Relaxed structures from a DFT study of these cases:
- H2 adsorbed on a full inhibitor layer of (dimethylamino)trimethylsilane (bound by SiMe3(NMe2) → SiC5H14N* + ½ H2; 2.0 per nm²) on bare Mo(110)
- the reaction C5H14NSi* + H2 → SiMe3(NMe2) + H* at a full inhibitor layer of (dimethylamino)trimethylsilane (bound by SiMe3(NMe2) → SiC5H14N* + ½ H2; 2.0 per nm²) on bare Mo(110)

They can include metastable forms and reference structures, such as a clean host or a free molecule. Learned potentials proposed many of the starting structures, and made any amorphous part.

A slab (C15H44Mo88N3Si3), relaxed in r2SCAN+rVV10 with the first 44 atoms held:
153
Lattice="12.9631 0 0 -6.1003 11.8623 0 0 0 27.5" pbc="T T F"
Mo 6.482 0 6
Mo 9.15 0.539 6
Mo 11.819 1.078 6
Mo 1.525 1.618 6
Mo 4.194 2.157 6
Mo 6.863 2.696 6
Mo 9.532 3.235 6
Mo -0.762 3.774 6
Mo 1.906 4.314 6
Mo 4.575 4.853 6
Mo 7.244 5.392 6
Mo -3.05 5.931 6
Mo -0.381 6.47 6
Mo 2.288 7.01 6
Mo 4.957 7.549 6
Mo 7.625 8.088 6
Mo -2.669 8.627 6
Mo 0 9.166 6
Mo 2.669 9.706 6
Mo 5.338 10.245 6
Mo -4.957 10.784 6
Mo -2.288 11.323 6
Mo 0 0 8.223
Mo 2.669 0.539 8.223
Mo 5.338 1.078 8.223
Mo 8.007 1.618 8.223
Mo 10.676 2.157 8.223
Mo 0.381 2.696 8.223
Mo 3.05 3.235 8.223
Mo 5.719 3.774 8.223
Mo 8.388 4.314 8.223
Mo -1.906 4.853 8.223
Mo 0.763 5.392 8.223
Mo 3.431 5.931 8.223
Mo 6.1 6.47 8.223
Mo 8.769 7.01 8.223
Mo -1.525 7.549 8.223
Mo 1.144 8.088 8.223
Mo 3.813 8.627 8.223
Mo 6.482 9.166 8.223
Mo -3.813 9.706 8.223
Mo -1.144 10.245 8.223
Mo 1.525 10.784 8.223
Mo 4.194 11.323 8.223
Mo 6.476 0.007 10.44
Mo -0.752 3.772 10.418
Mo -0.397 6.475 10.443
Mo 4.96 7.542 10.449
Mo 7.602 8.098 10.443
Mo 9.145 0.527 10.458
Mo 11.817 1.072 10.454
Mo 1.533 1.619 10.472
Mo 4.17 2.134 10.493
Mo 6.877 2.711 10.475
Mo 9.536 3.235 10.463
Mo 1.916 4.312 10.452
Mo 4.582 4.855 10.455
Mo 7.249 5.397 10.477
Mo 9.89 5.919 10.473
Mo 2.298 7.027 10.463
Mo -2.685 8.612 10.472
Mo -0.006 9.176 10.453
Mo 2.673 9.711 10.461
Mo 5.33 10.225 10.453
Mo -4.938 10.8 10.487
Mo -2.29 11.316 10.466
Mo 5.346 1.082 12.583
Mo 8.03 1.612 12.582
Mo 10.715 2.183 12.582
Mo 0.372 2.641 12.593
Mo 3.093 3.278 12.608
Mo 5.727 3.777 12.602
Mo -1.928 4.844 12.569
Mo 0.785 5.426 12.594
Mo 3.457 5.937 12.6
Mo 6.139 6.44 12.584
Mo 8.812 6.942 12.637
Mo -1.514 7.602 12.611
Mo 1.141 8.127 12.585
Mo 6.484 9.144 12.577
Mo -3.828 9.69 12.581
Mo -1.143 10.26 12.553
Mo 1.534 10.743 12.644
Mo 4.169 11.366 12.604
Mo 6.812 11.827 12.585
Mo 3.806 8.597 12.711
Mo 8.355 4.225 12.797
Mo 2.666 0.552 12.862
C -2.628 6.407 14.332
C 1.915 2.403 14.378
H 0.373 5.116 14.408
H 1.125 5.565 14.447
H -1.953 5.478 14.476
C 2.624 11.341 14.531
H 0.876 2.845 14.554
H 3.712 11.667 14.626
H 2.583 3.276 14.662
H -1.955 7.196 14.769
H 8.214 0.334 15.009
H 6.014 8.709 14.989
H -3.155 9.583 15.021
N 3.903 8.749 15.123
H -1.2 10.935 15.11
N 8.569 4.247 15.235
H 0.69 8.276 15.191
N -3.171 11.676 15.248
H 9.173 2.224 15.307
H 10.508 3.372 15.343
H -4.762 10.289 15.336
H 5.328 10.318 15.275
H 4.795 0.816 15.377
H 4.564 6.76 15.379
H 2.81 6.955 15.414
H 12.665 0.305 15.485
H 6.499 4.658 15.489
H 6.932 6.912 15.484
C 5.227 9.263 15.526
H 6.938 2.953 15.559
C -3.705 10.355 15.592
C -1.756 11.717 15.643
C 9.494 3.189 15.707
Si 9.182 5.887 15.703
C 3.752 7.406 15.727
Si 2.605 9.883 15.691
Si 1.991 1.225 15.801
C 7.253 3.958 15.852
C 1.036 8.916 16.011
C 7.752 6.969 16.199
H 8.074 8.011 16.236
H 0.224 9.619 16.218
C 0.282 0.696 16.328
H 5.401 9.121 16.603
H -0.257 1.573 16.702
H -3.571 10.127 16.662
H -1.64 11.552 16.725
H 9.502 3.133 16.804
H 3.79 7.459 16.826
H 1.172 8.293 16.902
H 3.825 2.437 16.983
H 7.31 4.009 16.95
H -1.817 5.147 17.095
H -5.798 11.81 17.124
H 7.389 6.687 17.192
C 2.853 2.023 17.26
C -2.732 5.72 17.258
C 3.105 10.501 17.402
H 3.983 11.15 17.373
H 2.235 2.85 17.623
H -2.435 6.725 17.573
H 2.278 11.089 17.813
H 3 1.33 18.093
H 9.686 5.267 18.09
H 3.303 9.689 18.108

A slab (C15H42Mo88N3Si3), relaxed in r2SCAN+rVV10 with the first 44 atoms held:
151
Lattice="12.9631 0 0 -6.1003 11.8623 0 0 0 27.5" pbc="T T F"
Mo 6.482 0 6
Mo 9.15 0.539 6
Mo 11.819 1.078 6
Mo 1.525 1.618 6
Mo 4.194 2.157 6
Mo 6.863 2.696 6
Mo 9.532 3.235 6
Mo -0.762 3.774 6
Mo 1.906 4.314 6
Mo 4.575 4.853 6
Mo 7.244 5.392 6
Mo -3.05 5.931 6
Mo -0.381 6.47 6
Mo 2.288 7.01 6
Mo 4.957 7.549 6
Mo 7.625 8.088 6
Mo -2.669 8.627 6
Mo 0 9.166 6
Mo 2.669 9.706 6
Mo 5.338 10.245 6
Mo -4.957 10.784 6
Mo -2.288 11.323 6
Mo 0 0 8.223
Mo 2.669 0.539 8.223
Mo 5.338 1.078 8.223
Mo 8.007 1.618 8.223
Mo 10.676 2.157 8.223
Mo 0.381 2.696 8.223
Mo 3.05 3.235 8.223
Mo 5.719 3.774 8.223
Mo 8.388 4.314 8.223
Mo -1.906 4.853 8.223
Mo 0.763 5.392 8.223
Mo 3.431 5.931 8.223
Mo 6.1 6.47 8.223
Mo 8.769 7.01 8.223
Mo -1.525 7.549 8.223
Mo 1.144 8.088 8.223
Mo 3.813 8.627 8.223
Mo 6.482 9.166 8.223
Mo -3.813 9.706 8.223
Mo -1.144 10.245 8.223
Mo 1.525 10.784 8.223
Mo 4.194 11.323 8.223
Mo 11.819 1.082 10.45
Mo -0.751 3.761 10.427
Mo 4.961 7.545 10.447
Mo 7.602 8.101 10.445
Mo -0.008 9.169 10.447
Mo 6.478 0.004 10.457
Mo 9.143 0.536 10.458
Mo 1.535 1.624 10.468
Mo 4.194 2.137 10.462
Mo 6.877 2.713 10.473
Mo 9.532 3.238 10.47
Mo 1.903 4.314 10.462
Mo 4.58 4.85 10.456
Mo 7.247 5.398 10.476
Mo 9.893 5.925 10.47
Mo -0.384 6.463 10.469
Mo 2.3 7.032 10.461
Mo -2.683 8.615 10.471
Mo 2.672 9.711 10.464
Mo 5.33 10.223 10.459
Mo -4.945 10.799 10.466
Mo -2.289 11.317 10.452
Mo -0.008 0.035 12.574
Mo 5.316 1.075 12.583
Mo 8.031 1.609 12.597
Mo 10.719 2.217 12.582
Mo 0.403 2.68 12.649
Mo 3.034 3.304 12.593
Mo 5.702 3.784 12.589
Mo -1.933 4.851 12.571
Mo 0.791 5.416 12.586
Mo 3.471 5.986 12.579
Mo 6.133 6.461 12.591
Mo 8.809 6.956 12.626
Mo -1.509 7.602 12.638
Mo 1.141 8.095 12.584
Mo 6.494 9.155 12.566
Mo -3.809 9.708 12.585
Mo -1.141 10.226 12.573
Mo 1.513 10.745 12.628
Mo 4.181 11.391 12.575
Mo 2.644 0.527 12.718
Mo 3.786 8.622 12.737
Mo 8.335 4.222 12.796
C -2.629 6.412 14.33
C 2.6 11.513 14.442
C 1.532 3.359 14.503
H -1.949 5.49 14.49
H 3.704 11.791 14.55
H 2.637 3.643 14.585
H -1.972 7.206 14.782
H 8.217 0.534 14.905
H 1.071 4.251 14.973
H 4.814 0.384 15.085
N 2.722 0.696 15.139
H 5.907 8.746 15.068
N 3.799 8.89 15.148
H 12.412 0.549 15.229
H 4.328 2.089 15.236
N 8.546 4.277 15.231
H 9.207 2.273 15.337
H 0.607 8.504 15.288
H 5.301 10.39 15.294
H 10.506 3.46 15.354
H 6.863 6.919 15.4
H -2.897 10.52 15.396
H -4.632 10.868 15.416
H 6.469 4.648 15.475
H 4.356 6.882 15.486
H 2.612 7.159 15.468
C 4.092 1.072 15.558
H 6.945 2.953 15.582
C 5.141 9.349 15.573
Si 1.509 1.934 15.703
C 9.498 3.253 15.721
Si 9.133 5.934 15.674
Si 2.542 10.1 15.665
C -3.657 11.233 15.74
C 3.566 7.575 15.792
C 7.237 3.972 15.853
H 8.009 8.079 16.043
C 0.921 9.244 16.03
C -0.127 1.107 16.069
C 7.693 7.034 16.098
H 0.128 9.998 16.065
H -0.85 1.892 16.317
H 4.214 0.996 16.647
H 5.277 9.233 16.657
H 9.508 3.214 16.819
H -3.623 11.28 16.839
H -0.04 0.445 16.936
H 7.291 4.046 16.95
H 3.581 7.665 16.889
H 0.977 8.759 17.011
H 7.343 6.828 17.115
H -1.907 5.259 17.154
H 3.005 3.161 17.308
C -2.841 5.812 17.271
C 3.084 10.797 17.331
H 3.976 11.424 17.255
C 2.094 2.565 17.38
H -2.583 6.827 17.587
H 2.275 11.424 17.718
H 1.315 3.21 17.797
H 2.267 1.761 18.101
H 9.553 5.355 18.086
H 3.274 10.021 18.079

A slab (C10H29Mo88N2Si2), relaxed in r2SCAN+rVV10 with the first 44 atoms held:
131
Lattice="12.9631 0 0 -6.1003 11.8623 0 0 0 27.5" pbc="T T F"
Mo 6.482 0 6
Mo 9.15 0.539 6
Mo 11.819 1.078 6
Mo 1.525 1.618 6
Mo 4.194 2.157 6
Mo 6.863 2.696 6
Mo 9.532 3.235 6
Mo -0.762 3.774 6
Mo 1.906 4.314 6
Mo 4.575 4.853 6
Mo 7.244 5.392 6
Mo -3.05 5.931 6
Mo -0.381 6.47 6
Mo 2.288 7.01 6
Mo 4.957 7.549 6
Mo 7.625 8.088 6
Mo -2.669 8.627 6
Mo 0 9.166 6
Mo 2.669 9.706 6
Mo 5.338 10.245 6
Mo -4.957 10.784 6
Mo -2.288 11.323 6
Mo 0 0 8.223
Mo 2.669 0.539 8.223
Mo 5.338 1.078 8.223
Mo 8.007 1.618 8.223
Mo 10.676 2.157 8.223
Mo 0.381 2.696 8.223
Mo 3.05 3.235 8.223
Mo 5.719 3.774 8.223
Mo 8.388 4.314 8.223
Mo -1.906 4.853 8.223
Mo 0.763 5.392 8.223
Mo 3.431 5.931 8.223
Mo 6.1 6.47 8.223
Mo 8.769 7.01 8.223
Mo -1.525 7.549 8.223
Mo 1.144 8.088 8.223
Mo 3.813 8.627 8.223
Mo 6.482 9.166 8.223
Mo -3.813 9.706 8.223
Mo -1.144 10.245 8.223
Mo 1.525 10.784 8.223
Mo 4.194 11.323 8.223
Mo 6.471 -0.001 10.449
Mo -0.751 3.76 10.426
Mo 7.607 8.104 10.443
Mo 0.002 9.169 10.447
Mo 9.142 0.534 10.464
Mo 11.814 1.076 10.453
Mo 1.526 1.615 10.454
Mo 4.19 2.153 10.465
Mo 6.883 2.713 10.476
Mo 9.531 3.243 10.466
Mo 1.903 4.315 10.463
Mo 4.577 4.853 10.471
Mo 7.247 5.399 10.479
Mo 9.895 5.928 10.468
Mo -0.385 6.462 10.456
Mo 2.302 7.032 10.465
Mo 4.961 7.546 10.455
Mo -2.676 8.619 10.468
Mo 2.674 9.708 10.465
Mo 5.332 10.231 10.468
Mo -4.954 10.785 10.458
Mo -2.287 11.318 10.454
Mo -0.004 0.025 12.597
Mo 2.659 0.537 12.604
Mo 5.309 1.064 12.583
Mo 8.016 1.618 12.579
Mo 10.694 2.204 12.585
Mo 0.376 2.7 12.585
Mo 3.022 3.214 12.619
Mo 5.721 3.791 12.623
Mo -1.919 4.852 12.576
Mo 0.771 5.388 12.575
Mo 3.46 5.933 12.611
Mo 6.156 6.478 12.579
Mo 8.823 6.972 12.63
Mo -1.504 7.611 12.626
Mo 1.144 8.091 12.579
Mo 6.507 9.169 12.577
Mo -3.803 9.721 12.595
Mo -1.149 10.247 12.595
Mo 1.522 10.747 12.642
Mo 4.174 11.387 12.592
Mo 3.811 8.607 12.72
Mo 8.331 4.245 12.797
H 4.106 4.36 13.728
C -2.599 6.408 14.321
H -1.912 5.49 14.485
C 2.616 11.388 14.5
H 3.709 11.689 14.608
H -1.949 7.206 14.772
H 8.216 0.385 14.981
H 5.998 8.784 15.019
H 0.742 8.227 15.139
N 3.882 8.8 15.114
N 8.532 4.295 15.213
H 9.104 2.264 15.306
H 5.301 10.383 15.302
H 10.459 3.392 15.358
H 4.554 6.819 15.408
H 2.796 6.996 15.399
H 6.953 6.996 15.401
H 6.87 3.037 15.547
H 6.471 4.754 15.461
C 5.197 9.326 15.543
C 9.436 3.226 15.704
Si 9.176 5.927 15.682
C 3.726 7.46 15.727
Si 2.565 9.927 15.664
C 7.207 4.039 15.828
C 0.98 8.969 15.911
H 0.137 9.666 15.936
C 7.775 7.069 16.112
H 8.129 8.104 16.084
H 5.35 9.177 16.62
H 9.427 3.177 16.8
H 3.739 7.525 16.825
H 7.262 4.097 16.925
H 1.023 8.445 16.872
H -1.868 5.169 17.121
H 7.402 6.855 17.119
C -2.78 5.753 17.256
C 3.018 10.543 17.383
H 3.887 11.204 17.381
H -2.486 6.756 17.58
H 2.172 11.116 17.776
H 9.608 5.306 18.072
H 3.208 9.73 18.089

A slab (C15H42Mo88N3Si3), relaxed in r2SCAN+rVV10 with the first 44 atoms held:
151
Lattice="12.9631 0 0 -6.1003 11.8623 0 0 0 27.5" pbc="T T F"
Mo 6.482 0 6
Mo 9.15 0.539 6
Mo 11.819 1.078 6
Mo 1.525 1.618 6
Mo 4.194 2.157 6
Mo 6.863 2.696 6
Mo 9.532 3.235 6
Mo -0.762 3.774 6
Mo 1.906 4.314 6
Mo 4.575 4.853 6
Mo 7.244 5.392 6
Mo -3.05 5.931 6
Mo -0.381 6.47 6
Mo 2.288 7.01 6
Mo 4.957 7.549 6
Mo 7.625 8.088 6
Mo -2.669 8.627 6
Mo 0 9.166 6
Mo 2.669 9.706 6
Mo 5.338 10.245 6
Mo -4.957 10.784 6
Mo -2.288 11.323 6
Mo 0 0 8.223
Mo 2.669 0.539 8.223
Mo 5.338 1.078 8.223
Mo 8.007 1.618 8.223
Mo 10.676 2.157 8.223
Mo 0.381 2.696 8.223
Mo 3.05 3.235 8.223
Mo 5.719 3.774 8.223
Mo 8.388 4.314 8.223
Mo -1.906 4.853 8.223
Mo 0.763 5.392 8.223
Mo 3.431 5.931 8.223
Mo 6.1 6.47 8.223
Mo 8.769 7.01 8.223
Mo -1.525 7.549 8.223
Mo 1.144 8.088 8.223
Mo 3.813 8.627 8.223
Mo 6.482 9.166 8.223
Mo -3.813 9.706 8.223
Mo -1.144 10.245 8.223
Mo 1.525 10.784 8.223
Mo 4.194 11.323 8.223
Mo 6.476 0.006 10.443
Mo -0.76 3.763 10.411
Mo 4.584 4.855 10.449
Mo 7.603 8.098 10.44
Mo 9.145 0.53 10.459
Mo 11.818 1.073 10.456
Mo 1.535 1.621 10.465
Mo 4.172 2.137 10.491
Mo 6.877 2.711 10.473
Mo 9.534 3.236 10.467
Mo 1.904 4.318 10.463
Mo 7.248 5.397 10.476
Mo 9.893 5.922 10.469
Mo -0.387 6.465 10.463
Mo 2.3 7.03 10.457
Mo 4.96 7.541 10.451
Mo -2.687 8.613 10.473
Mo -0.009 9.176 10.451
Mo 2.672 9.709 10.464
Mo 5.33 10.222 10.453
Mo -4.937 10.803 10.484
Mo -2.291 11.32 10.464
Mo 5.341 1.084 12.579
Mo 8.031 1.606 12.586
Mo 10.714 2.185 12.581
Mo 0.371 2.666 12.597
Mo 3.094 3.293 12.617
Mo 5.729 3.775 12.603
Mo -1.907 4.856 12.567
Mo 0.782 5.428 12.553
Mo 3.438 5.929 12.592
Mo 6.138 6.439 12.582
Mo 8.815 6.941 12.637
Mo -1.508 7.606 12.627
Mo 1.132 8.107 12.586
Mo 6.48 9.142 12.57
Mo -3.83 9.692 12.576
Mo -1.146 10.26 12.56
Mo 1.528 10.741 12.641
Mo 4.173 11.367 12.597
Mo 6.814 11.844 12.578
Mo 3.797 8.597 12.717
Mo 8.358 4.222 12.792
Mo 2.658 0.559 12.865
C -2.613 6.399 14.33
C 1.908 2.428 14.372
H 0.882 2.912 14.55
H -1.904 5.49 14.475
C 2.63 11.385 14.506
H 3.722 11.708 14.595
H 2.595 3.284 14.665
H -1.961 7.2 14.776
H 8.226 0.386 14.978
H 5.998 8.667 14.985
H -3.306 9.572 14.996
N 3.891 8.778 15.126
H -1.312 10.827 15.126
N 8.601 4.224 15.227
N -3.244 11.667 15.233
H 9.253 2.215 15.282
H 10.561 3.394 15.327
H 0.662 8.401 15.28
H -4.889 10.341 15.296
H 5.367 10.303 15.253
H 4.769 0.713 15.387
H 4.494 6.772 15.396
H 2.746 7.018 15.441
H 12.597 0.422 15.514
H 6.526 4.595 15.496
H 6.918 6.848 15.464
C 5.234 9.255 15.519
H 6.998 2.899 15.566
C -3.833 10.365 15.562
C -1.833 11.64 15.649
C 9.552 3.185 15.689
Si 9.192 5.871 15.693
C 3.703 7.445 15.743
Si 2.629 9.953 15.701
Si 1.967 1.248 15.793
C 7.296 3.911 15.855
C 1.048 9.035 16.084
C 7.74 6.933 16.174
H 8.038 7.983 16.196
C 0.249 0.778 16.348
H 0.268 9.768 16.311
H 5.407 9.121 16.596
H -3.716 10.126 16.631
H -0.241 1.673 16.745
H -1.743 11.47 16.732
H 9.563 3.118 16.785
H 3.752 7.508 16.842
H 3.873 2.377 16.939
H 7.359 3.965 16.952
H 1.193 8.419 16.978
H 0.256 0.02 17.137
H -1.811 5.167 17.105
C 2.879 2.028 17.23
H 7.386 6.657 17.173
C -2.737 5.726 17.258
H 4.083 11.242 17.301
C 3.195 10.61 17.376
H 2.314 2.902 17.568
H -2.458 6.736 17.575
H 2.392 11.225 17.795
H 2.987 1.352 18.082
H 9.68 5.266 18.086
H 3.401 9.816 18.099

A slab (C10H29Mo88N2Si2), relaxed in r2SCAN+rVV10 with the first 44 atoms held:
131
Lattice="12.9631 0 0 -6.1003 11.8623 0 0 0 27.5" pbc="T T F"
Mo 6.482 0 6
Mo 9.15 0.539 6
Mo 11.819 1.078 6
Mo 1.525 1.618 6
Mo 4.194 2.157 6
Mo 6.863 2.696 6
Mo 9.532 3.235 6
Mo -0.762 3.774 6
Mo 1.906 4.314 6
Mo 4.575 4.853 6
Mo 7.244 5.392 6
Mo -3.05 5.931 6
Mo -0.381 6.47 6
Mo 2.288 7.01 6
Mo 4.956 7.549 6
Mo 7.625 8.088 6
Mo -2.669 8.627 6
Mo 0 9.166 6
Mo 2.669 9.706 6
Mo 5.338 10.245 6
Mo -4.956 10.784 6
Mo -2.288 11.323 6
Mo 0 0 8.223
Mo 2.669 0.539 8.223
Mo 5.338 1.078 8.223
Mo 8.007 1.618 8.223
Mo 10.676 2.157 8.223
Mo 0.381 2.696 8.223
Mo 3.05 3.235 8.223
Mo 5.719 3.774 8.223
Mo 8.388 4.314 8.223
Mo -1.906 4.853 8.223
Mo 0.763 5.392 8.223
Mo 3.431 5.931 8.223
Mo 6.1 6.47 8.223
Mo 8.769 7.01 8.223
Mo -1.525 7.549 8.223
Mo 1.144 8.088 8.223
Mo 3.813 8.627 8.223
Mo 6.482 9.166 8.223
Mo -3.813 9.706 8.223
Mo -1.144 10.245 8.223
Mo 1.525 10.784 8.223
Mo 4.194 11.323 8.223
Mo 11.817 1.076 10.45
Mo -0.753 3.761 10.426
Mo 7.607 8.101 10.445
Mo 0 9.167 10.443
Mo 6.475 0.002 10.451
Mo 9.142 0.536 10.461
Mo 1.53 1.615 10.458
Mo 4.191 2.148 10.458
Mo 6.875 2.712 10.476
Mo 9.53 3.24 10.469
Mo 1.903 4.318 10.464
Mo 4.577 4.853 10.472
Mo 7.246 5.398 10.477
Mo 9.893 5.926 10.468
Mo -0.394 6.462 10.455
Mo 2.303 7.027 10.471
Mo 4.963 7.544 10.45
Mo -2.678 8.617 10.468
Mo 2.676 9.708 10.461
Mo 5.332 10.23 10.464
Mo -4.954 10.786 10.459
Mo -2.285 11.317 10.456
Mo 12.954 0.013 12.601
Mo 2.653 0.544 12.607
Mo 5.299 1.077 12.588
Mo 8.027 1.606 12.599
Mo 10.7 2.2 12.587
Mo 0.358 2.677 12.578
Mo 3.022 3.23 12.628
Mo 5.72 3.776 12.59
Mo -1.911 4.852 12.581
Mo 0.768 5.377 12.602
Mo 3.456 5.95 12.607
Mo 6.127 6.455 12.587
Mo 8.819 6.966 12.624
Mo -1.505 7.606 12.624
Mo 1.139 8.107 12.576
Mo 6.498 9.156 12.566
Mo -3.809 9.719 12.595
Mo -1.152 10.254 12.589
Mo 1.511 10.753 12.629
Mo 4.182 11.384 12.584
Mo 3.797 8.62 12.732
Mo 8.342 4.231 12.796
H 2.383 4.809 13.729
C -2.611 6.414 14.321
H -1.927 5.497 14.495
C 2.597 11.474 14.456
H 3.699 11.746 14.575
H -1.964 7.214 14.772
H 8.214 0.486 14.932
H 5.942 8.802 15.073
N 3.827 8.872 15.125
N 8.542 4.291 15.211
H 0.669 8.35 15.163
H 9.168 2.277 15.328
H 5.283 10.423 15.305
H 10.491 3.44 15.379
H 6.467 4.701 15.441
H 6.9 6.968 15.359
H 2.696 7.097 15.428
H 6.907 2.997 15.545
H 4.447 6.878 15.451
C 5.148 9.374 15.569
Si 2.522 10.028 15.646
C 9.47 3.251 15.719
Si 9.146 5.94 15.669
C 7.219 4.008 15.82
C 3.634 7.543 15.756
C 0.922 9.103 15.919
H 0.093 9.817 15.927
H 8.052 8.098 16.046
C 7.717 7.058 16.075
H 5.273 9.25 16.653
H 9.454 3.212 16.815
H 7.265 4.077 16.916
H 3.642 7.625 16.853
H 0.958 8.604 16.894
H -1.905 5.242 17.148
H 7.339 6.841 17.08
C -2.831 5.807 17.262
C 2.981 10.684 17.349
H 3.86 11.331 17.332
H -2.563 6.821 17.577
H 2.142 11.278 17.723
H 9.554 5.36 18.075
H 3.158 9.886 18.075
